Relaxed structures: Si0.0625Ge0.9375/Si0.875Ge0.125 on Si0.375Ge0.625(001)

Each layer is strained to the substrate's lattice, and an alloy is one quasirandom cell.

Bulk Si0.875Ge0.125, strained in its (001) plane (4 Ge and 28 Si atoms), relaxed in r2SCAN+rVV10:
32
Lattice="7.8743 0 0 0 7.8743 0 0 0 10.7387" pbc="T T T"
Si 0.004 0 0.67
Si 0.008 3.938 0.675
Si 3.93 3.958 0.702
Si 3.933 7.854 0.696
Si 1.961 3.941 2.019
Si 5.913 3.945 2.014
Si 1.961 7.871 2.018
Si 5.913 7.867 2.013
Si 1.944 1.972 3.33
Si 5.93 1.968 3.335
Si 1.965 5.902 3.357
Si 5.91 5.906 3.362
Si 0.007 1.971 4.686
Ge 3.93 1.972 4.688
Si 0.004 5.902 4.694
Si 3.933 5.902 4.696
Si 0.004 3.937 6.03
Si 0.029 7.873 6.009
Si 3.909 7.854 6.036
Si 3.933 3.957 6.057
Ge 5.913 0.019 7.361
Si 1.961 3.944 7.383
Si 5.913 3.92 7.364
Si 1.961 7.868 7.383
Si 1.944 1.969 8.704
Si 5.93 1.993 8.724
Si 1.964 5.905 8.731
Ge 5.909 5.88 8.753
Si 0.004 1.973 10.07
Ge 3.933 1.973 10.071
Si 0.028 5.902 10.093
Si 3.909 5.902 10.095

A superlattice of the two layers (50 Ge and 46 Si atoms), relaxed in r2SCAN:
96
Lattice="7.8743 0 0 0 7.8743 0 0 0 33.1662" pbc="T T T"
Ge 0.026 0 0.705
Ge 0 3.938 0.679
Ge 3.937 3.963 0.698
Ge 3.91 7.85 0.724
Ge 1.963 3.941 2.12
Ge 5.911 3.942 2.121
Si 1.963 7.871 2.12
Ge 5.91 7.87 2.122
Ge 1.967 1.941 3.519
Ge 5.907 1.968 3.544
Ge 1.964 5.934 3.528
Ge 5.91 5.906 3.553
Ge 0.006 1.965 4.965
Ge 3.932 1.965 4.962
Ge 0.005 5.91 4.98
Ge 3.932 5.91 4.967
Ge 0.001 0.008 6.408
Ge 3.937 0.001 6.396
Ge 0.005 3.929 6.402
Ge 3.932 3.936 6.391
Ge 1.974 0.006 7.83
Ge 5.901 0.006 7.829
Ge 1.974 3.931 7.83
Ge 5.901 3.931 7.829
Ge 1.969 5.906 9.247
Ge 1.997 1.968 9.272
Ge 5.878 1.964 9.278
Ge 5.905 5.91 9.252
Ge 0.004 1.963 10.679
Si 3.934 1.964 10.677
Ge 0.004 5.911 10.679
Ge 3.934 5.911 10.678
Ge 0.027 0 12.122
Ge 3.909 0.029 12.095
Ge 0 3.937 12.097
Ge 3.937 3.908 12.071
Si 1.975 0.006 13.513
Ge 5.899 0.006 13.514
Ge 1.975 3.931 13.514
Ge 5.899 3.931 13.515
Ge 1.971 1.94 14.924
Ge 5.904 1.967 14.95
Ge 1.978 5.934 14.909
Ge 5.896 5.907 14.935
Ge 0.005 5.911 16.348
Ge 0.006 1.962 16.37
Ge 3.932 1.962 16.374
Ge 3.932 5.912 16.37
Si 0.004 3.946 17.728
Si 3.933 3.939 17.741
Si 0 7.865 17.741
Si 3.937 7.872 17.754
Si 1.964 3.944 19.058
Si 5.91 3.942 19.061
Si 1.964 7.867 19.069
Si 5.91 7.869 19.073
Si 1.943 1.974 20.375
Si 5.931 1.97 20.389
Si 1.967 5.899 20.408
Si 5.907 5.903 20.413
Si 0.009 1.973 21.737
Ge 3.928 1.973 21.737
Si 0.004 5.901 21.742
Si 3.934 5.9 21.749
Si 0.005 3.938 23.082
Si 3.933 3.957 23.109
Si 0.03 7.873 23.059
Si 3.909 7.854 23.087
Ge 5.914 0.019 24.413
Si 1.962 3.943 24.436
Si 5.913 3.92 24.415
Si 1.961 7.868 24.435
Si 1.945 1.97 25.757
Si 5.93 1.994 25.777
Si 1.965 5.904 25.785
Ge 5.909 5.879 25.807
Si 0.005 1.974 27.122
Ge 3.933 1.974 27.127
Si 0.029 5.901 27.147
Si 3.908 5.901 27.15
Si 0.004 0.001 28.458
Si 0.008 3.937 28.47
Si 3.929 3.958 28.499
Si 3.933 7.854 28.487
Si 1.96 3.941 29.818
Si 5.914 3.946 29.81
Si 1.96 7.871 29.806
Si 5.914 7.865 29.798
Si 1.939 1.966 31.125
Si 5.934 1.962 31.121
Si 1.961 5.908 31.15
Si 5.913 5.912 31.154
Si 0.001 1.963 32.476
Ge 3.935 1.962 32.467
Si 0.003 5.911 32.482
Si 3.933 5.912 32.471
